Relaxed structures: P63/mmc Ru(10-11) on P213 PtAl(110)

5 cells of Ru(10-11) on 2 of PtAl(110), with [4-51-3] along [1-11]; the film is strained by +2.1% and +0.1% in the plane and −0.5% along its normal. The learned potential PET-MAD placed the film on the substrate, for up to three pairs of terminations. DFT then relaxed up to 6 Å on each side of the interface, with the rest of the substrate held and the rest of the film rigid, and the same atoms of each slab alone.

The interface (Al32Pt32Ru60), relaxed in r2SCAN+rVV10:
124
Lattice="4.8691 6.886 0 -4.8691 6.886 0 0 0 38.4" pbc="T T F"
Al -1.896 6.801 6.804
Al 2.973 6.801 6.804
Pt -4.327 6.176 7.329
Pt 0.542 6.176 7.329
Al 1.927 4.067 7.352
Al 1.927 10.953 7.352
Pt -0.538 3.518 7.948
Pt -0.538 10.404 7.948
Pt -2.902 8.619 8.201
Pt 1.967 8.619 8.201
Al -0.438 1.143 8.858
Al -0.438 8.029 8.858
Pt -1.961 5.836 9.113
Pt 2.909 5.836 9.113
Al 0.453 5.156 9.666
Al 0.453 12.042 9.666
Al -1.966 3.401 10.038
Al -1.966 10.287 10.038
Pt 0.483 2.771 10.71
Al -2.913 7.553 10.685
Al 1.956 7.553 10.685
Pt 0.482 9.657 10.71
Pt -0.467 6.901 11.357
Pt 4.402 6.901 11.357
Pt -2.905 5.157 11.787
Pt 1.965 5.157 11.787
Al -0.458 4.516 12.415
Pt -1.972 9.262 12.415
Pt 2.897 9.262 12.415
Al -0.458 11.402 12.415
Al 0.458 1.722 13.063
Al 0.458 8.607 13.063
Al -1.976 6.886 13.489
Al 2.893 6.886 13.489
Al -2.893 4.091 14.137
Al 1.976 4.091 14.137
Pt -4.407 6.232 14.137
Pt 0.463 6.232 14.137
Pt -0.465 3.442 14.761
Pt -0.461 10.327 14.779
Pt -2.907 8.601 15.189
Pt 1.981 8.596 15.205
Pt -1.99 5.833 15.835
Al -0.469 7.962 15.803
Al -0.462 1.066 15.893
Pt 2.93 5.835 15.883
Al 0.508 5.211 16.514
Al 0.456 12.076 16.56
Al -1.983 3.489 16.859
Al -1.954 10.377 16.88
Pt 0.497 2.848 17.432
Pt 0.48 9.623 17.516
Al -2.955 7.524 17.611
Al 2.062 7.509 17.639
Pt -0.55 6.851 18.135
Pt 4.445 6.887 18.453
Pt -2.866 5.199 18.595
Pt 2.04 5.212 18.724
Pt -1.968 9.302 19.143
Pt 2.941 9.39 19.152
Al -0.366 4.76 19.395
Al -0.257 11.248 19.384
Al 0.404 2.165 19.761
Al 0.368 8.303 19.768
Ru 1.719 3.871 21.208
Ru 1.706 6.562 21.224
Ru -3.2 5.211 21.256
Ru -3.093 7.869 21.316
Ru -0.932 6.548 21.448
Ru 1.706 9.42 21.412
Ru -0.929 3.81 21.594
Ru 3.882 7.959 21.555
Ru -0.952 9.402 21.623
Ru -0.949 12.139 21.574
Ru 0.601 2.439 23.195
Ru 0.576 5.255 23.186
Ru -4.273 6.584 23.223
Ru 0.577 7.948 23.202
Ru 0.567 10.768 23.247
Ru -2.014 5.236 23.558
Ru 2.823 6.611 23.582
Ru -2.01 7.967 23.599
Ru 2.862 9.327 23.628
Ru -2.05 10.752 23.573
Ru -0.553 1.076 25.284
Ru -0.555 3.848 25.262
Ru -0.562 6.594 25.277
Ru -0.556 9.362 25.271
Ru -0.566 12.114 25.288
Ru 1.687 2.466 25.606
Ru 1.678 5.221 25.609
Ru -3.186 6.591 25.622
Ru 1.682 7.973 25.613
Ru 1.685 10.739 25.623
Ru -1.673 2.468 27.287
Ru -1.673 5.222 27.287
Ru 3.197 6.599 27.287
Ru -1.673 7.977 27.287
Ru -1.673 10.731 27.287
Ru 0.57 1.091 27.634
Ru 0.57 3.845 27.634
Ru 0.57 6.599 27.634
Ru 0.57 9.354 27.634
Ru 0.57 12.108 27.634
Ru 2.062 5.22 29.362
Ru -2.808 6.598 29.362
Ru 2.062 7.975 29.362
Ru -2.808 9.352 29.362
Ru 2.061 10.729 29.362
Ru -0.566 2.466 29.677
Ru -0.566 5.221 29.677
Ru 4.303 6.598 29.677
Ru -0.566 7.975 29.677
Ru -0.566 10.73 29.677
Ru 0.999 3.844 31.324
Ru 0.999 6.599 31.324
Ru -3.87 7.976 31.324
Ru 0.999 9.353 31.324
Ru 0.999 12.107 31.324
Ru -1.66 3.845 31.616
Ru 3.209 5.222 31.616
Ru -1.66 6.599 31.616
Ru 3.209 7.976 31.616
Ru -1.66 9.353 31.616

The strained slab of P63/mmc Ru(10-11) alone (Ru60), relaxed in r2SCAN+rVV10:
60
Lattice="4.8691 6.886 0 -4.8691 6.886 0 0 0 24" pbc="T T F"
Ru 1.758 3.865 6.847
Ru -3.111 5.242 6.847
Ru 1.758 6.619 6.847
Ru -3.112 7.996 6.847
Ru 1.758 9.373 6.847
Ru -0.909 3.865 7.145
Ru -0.909 6.619 7.145
Ru 3.961 7.996 7.145
Ru -0.909 9.373 7.145
Ru -0.909 12.128 7.145
Ru 0.641 2.488 8.77
Ru 0.641 5.242 8.77
Ru -4.228 6.619 8.77
Ru 0.641 7.996 8.77
Ru 0.641 10.751 8.77
Ru -2.005 5.242 9.096
Ru 2.864 6.619 9.096
Ru -2.005 7.996 9.096
Ru 2.864 9.373 9.096
Ru -2.005 10.751 9.096
Ru -0.514 1.11 10.818
Ru -0.514 3.865 10.818
Ru -0.514 6.619 10.818
Ru -0.514 9.373 10.818
Ru -0.514 12.128 10.818
Ru 1.725 2.487 11.167
Ru 1.725 5.242 11.167
Ru -3.145 6.619 11.167
Ru 1.724 7.996 11.167
Ru 1.725 10.751 11.167
Ru -1.632 2.488 12.833
Ru -1.632 5.242 12.833
Ru 3.237 6.619 12.833
Ru -1.632 7.996 12.833
Ru -1.632 10.751 12.833
Ru 0.611 1.11 13.179
Ru 0.611 3.865 13.179
Ru 0.611 6.619 13.179
Ru 0.611 9.374 13.179
Ru 0.611 12.128 13.179
Ru 2.102 5.24 14.908
Ru -2.767 6.617 14.908
Ru 2.102 7.994 14.908
Ru -2.767 9.372 14.908
Ru 2.102 10.749 14.908
Ru -0.526 2.486 15.223
Ru -0.526 5.241 15.223
Ru 4.343 6.618 15.223
Ru -0.526 7.995 15.223
Ru -0.526 10.749 15.223
Ru 1.039 3.864 16.87
Ru 1.039 6.618 16.87
Ru -3.83 7.996 16.87
Ru 1.039 9.373 16.87
Ru 1.039 12.127 16.87
Ru -1.62 3.864 17.162
Ru 3.249 5.241 17.162
Ru -1.62 6.619 17.162
Ru 3.249 7.996 17.162
Ru -1.62 9.373 17.162

The interface (Al32Pt32Ru60), relaxed in r2SCAN+rVV10:
124
Lattice="4.8691 6.886 0 -4.8691 6.886 0 0 0 38.4" pbc="T T F"
Pt -2.84 5.032 6.756
Pt 2.029 5.032 6.756
Al -0.423 4.476 7.187
Al -0.423 11.361 7.187
Pt -1.963 9.3 7.306
Pt 2.906 9.3 7.306
Al 0.444 1.681 7.754
Al 0.444 8.567 7.754
Al -1.951 6.926 8.096
Al 2.919 6.926 8.096
Pt 0.426 6.256 8.827
Pt 0.426 13.142 8.827
Al 1.976 4.077 8.984
Al 1.976 10.963 8.984
Pt -0.428 3.443 9.619
Pt -0.428 10.329 9.619
Pt -2.919 8.584 9.982
Pt 1.951 8.584 9.982
Al -0.478 1.06 10.598
Pt -1.973 5.829 10.585
Pt 2.896 5.829 10.585
Al -0.478 7.946 10.598
Al 0.472 5.186 11.27
Al 0.472 12.072 11.27
Al -1.974 3.44 11.692
Al -1.974 10.326 11.692
Pt 0.463 2.789 12.336
Al -2.893 7.534 12.336
Al 1.976 7.534 12.336
Pt 0.462 9.675 12.336
Pt -0.463 6.886 12.99
Pt 4.407 6.886 12.99
Pt -2.897 5.165 13.403
Pt 1.972 5.165 13.403
Al -0.458 4.516 14.057
Pt -1.972 9.262 14.057
Pt 2.897 9.262 14.057
Al -0.458 11.402 14.057
Al 0.454 1.72 14.719
Al 0.474 8.609 14.696
Al -1.972 6.891 15.117
Al 2.899 6.883 15.126
Pt 0.458 13.111 15.746
Al -2.864 4.11 15.774
Al 1.945 4.054 15.783
Pt 0.48 6.216 15.752
Pt -0.48 10.34 16.431
Pt -0.459 3.429 16.455
Pt -2.91 8.606 16.841
Pt 2.022 8.642 16.823
Al -0.433 8.025 17.342
Al -0.475 1.02 17.505
Pt 2.785 5.736 17.463
Pt -1.908 5.846 17.496
Al 0.622 11.954 18.058
Al 0.463 5.165 18.331
Al -1.894 3.562 18.643
Al -1.916 10.357 18.769
Al 1.897 7.443 19.136
Pt 0.521 2.751 19.23
Al -3.08 7.358 19.21
Pt 0.639 9.766 19.211
Pt 4.294 6.445 19.612
Pt -0.545 7.235 19.627
Ru -2.095 3.297 21.23
Ru -2.133 8.94 21.174
Ru 2.741 4.768 21.251
Ru -2.097 5.993 21.308
Ru 2.795 7.55 21.447
Ru 0.552 11.549 21.511
Ru -4.287 7.539 21.643
Ru 0.516 8.826 21.643
Ru 0.51 3.39 21.712
Ru 0.572 6.073 21.67
Ru -1.034 7.475 23.248
Ru -0.984 10.264 23.209
Ru -0.984 2.001 23.313
Ru -1.013 4.731 23.289
Ru 3.873 6.082 23.268
Ru 1.649 4.729 23.632
Ru -3.262 6.098 23.584
Ru 1.605 7.471 23.637
Ru -3.216 8.899 23.612
Ru 1.608 10.253 23.608
Ru 0.147 0.608 25.314
Ru 0.164 3.362 25.319
Ru 0.139 6.106 25.32
Ru 0.151 8.863 25.297
Ru 0.159 11.622 25.3
Ru -2.092 4.735 25.668
Ru 2.788 6.115 25.67
Ru -2.093 7.481 25.652
Ru 2.779 8.867 25.674
Ru -2.081 10.243 25.657
Ru 1.267 1.98 27.331
Ru 1.267 4.735 27.331
Ru -3.602 6.112 27.331
Ru 1.267 7.489 27.331
Ru 1.267 10.243 27.331
Ru -0.976 3.357 27.677
Ru -0.976 6.112 27.677
Ru 3.893 7.489 27.677
Ru -0.976 8.866 27.677
Ru -0.976 11.621 27.677
Ru -2.467 4.733 29.406
Ru 2.402 6.11 29.406
Ru -2.467 7.487 29.406
Ru 2.402 8.864 29.406
Ru -2.467 10.242 29.406
Ru 0.161 1.979 29.721
Ru 0.161 4.733 29.721
Ru 0.161 7.488 29.721
Ru 0.161 10.242 29.721
Ru 0.161 12.996 29.721
Ru -1.404 3.357 31.368
Ru -1.404 6.111 31.368
Ru 3.465 7.488 31.368
Ru -1.404 8.866 31.368
Ru -1.404 11.62 31.368
Ru 1.255 3.357 31.66
Ru 1.255 6.111 31.66
Ru -3.614 7.489 31.66
Ru 1.255 8.866 31.66
Ru 1.255 11.62 31.66

The interface (Al32Pt32Ru60), relaxed in r2SCAN+rVV10:
124
Lattice="4.8691 6.886 0 -4.8691 6.886 0 0 0 38.4" pbc="T T F"
Al 0.176 1.624 6.812
Al 0.176 8.51 6.812
Al -2.002 6.818 7.132
Al 2.868 6.818 7.132
Pt 0.451 6.193 7.601
Pt 0.451 13.079 7.601
Al 1.899 4.099 7.732
Al 1.899 10.985 7.732
Pt -0.57 3.482 8.17
Pt -0.57 10.368 8.17
Pt -2.912 8.639 8.691
Pt 1.957 8.639 8.691
Al -0.487 1.108 9.436
Pt -1.967 5.826 9.443
Pt 2.903 5.826 9.443
Al -0.487 7.994 9.436
Al 0.438 5.159 10.046
Al 0.438 12.045 10.046
Al -1.949 3.44 10.44
Al -1.949 10.326 10.44
Pt 0.471 2.801 11.105
Al -2.914 7.542 11.121
Al 1.956 7.542 11.121
Pt 0.471 9.687 11.105
Pt -0.466 6.896 11.777
Pt 4.403 6.896 11.777
Pt -2.897 5.165 12.171
Pt 1.972 5.165 12.171
Al -0.458 4.516 12.825
Pt -1.972 9.262 12.825
Pt 2.897 9.262 12.825
Al -0.458 11.402 12.825
Al 0.458 1.722 13.473
Al 0.458 8.607 13.473
Al -1.976 6.886 13.899
Al 2.893 6.886 13.899
Al 1.978 4.1 14.532
Pt 0.461 6.243 14.546
Al 1.971 10.971 14.533
Pt 0.455 13.115 14.551
Pt -0.446 3.434 15.176
Pt -0.47 10.308 15.163
Pt -2.94 8.584 15.594
Pt 1.966 8.589 15.608
Al -0.496 1.076 16.334
Pt -1.95 5.84 16.268
Pt 2.911 5.841 16.27
Al -0.473 7.942 16.31
Al 0.483 5.21 16.901
Al 0.442 12.078 16.913
Al -2.002 3.485 17.22
Al -2.015 10.311 17.238
Pt 0.467 9.68 17.837
Al -2.991 7.475 17.949
Pt 0.444 2.778 17.992
Al 2.02 7.572 18.165
Pt 4.366 6.915 18.832
Pt -0.32 6.981 18.84
Pt 2.013 5.147 18.947
Pt -2.957 5.282 18.998
Al -0.459 4.596 19.421
Pt -2 9.087 19.41
Pt 2.737 9.574 19.542
Al -0.54 11.262 19.473
Ru 1.049 3.009 21.147
Ru -3.824 7.071 21.131
Ru 1 8.385 21.19
Ru 0.976 5.77 21.294
Ru 1.09 11.169 21.328
Ru 3.645 5.732 21.532
Ru -1.245 7.095 21.521
Ru 3.725 8.41 21.582
Ru -1.226 4.312 21.692
Ru -1.184 9.861 21.685
Ru 2.09 4.342 23.203
Ru -2.768 5.738 23.22
Ru 2.107 7.091 23.196
Ru -2.775 8.442 23.192
Ru 2.099 9.779 23.241
Ru -0.139 8.415 23.542
Ru -0.113 0.18 23.55
Ru -0.128 2.932 23.557
Ru -0.15 5.724 23.593
Ru -0.126 11.251 23.58
Ru -1.613 4.312 25.257
Ru 3.254 5.711 25.267
Ru -1.607 7.095 25.262
Ru 3.268 8.452 25.264
Ru -1.607 9.827 25.254
Ru 1.022 1.567 25.612
Ru 1.027 4.325 25.605
Ru -3.843 5.705 25.618
Ru 1.025 7.083 25.613
Ru 1.02 9.834 25.621
Ru -0.492 2.948 27.28
Ru -0.492 5.702 27.28
Ru 4.377 7.079 27.28
Ru -0.492 8.456 27.28
Ru -0.492 11.211 27.28
Ru -2.735 4.325 27.626
Ru 2.135 5.702 27.626
Ru -2.735 7.079 27.626
Ru 2.135 8.456 27.626
Ru -2.735 9.834 27.626
Ru 0.643 1.569 29.355
Ru 0.643 4.323 29.355
Ru 0.643 7.077 29.355
Ru 0.643 9.832 29.355
Ru 0.643 12.586 29.355
Ru -1.598 2.946 29.67
Ru -1.598 5.701 29.67
Ru 3.271 7.078 29.67
Ru -1.598 8.455 29.67
Ru -1.598 11.209 29.67
Ru 1.706 2.947 31.317
Ru 1.706 5.701 31.317
Ru -3.163 7.078 31.317
Ru 1.706 8.456 31.317
Ru 1.706 11.21 31.317
Ru -0.504 1.57 31.609
Ru -0.504 4.324 31.609
Ru -0.504 7.079 31.609
Ru -0.504 9.833 31.609
Ru -0.504 12.588 31.609
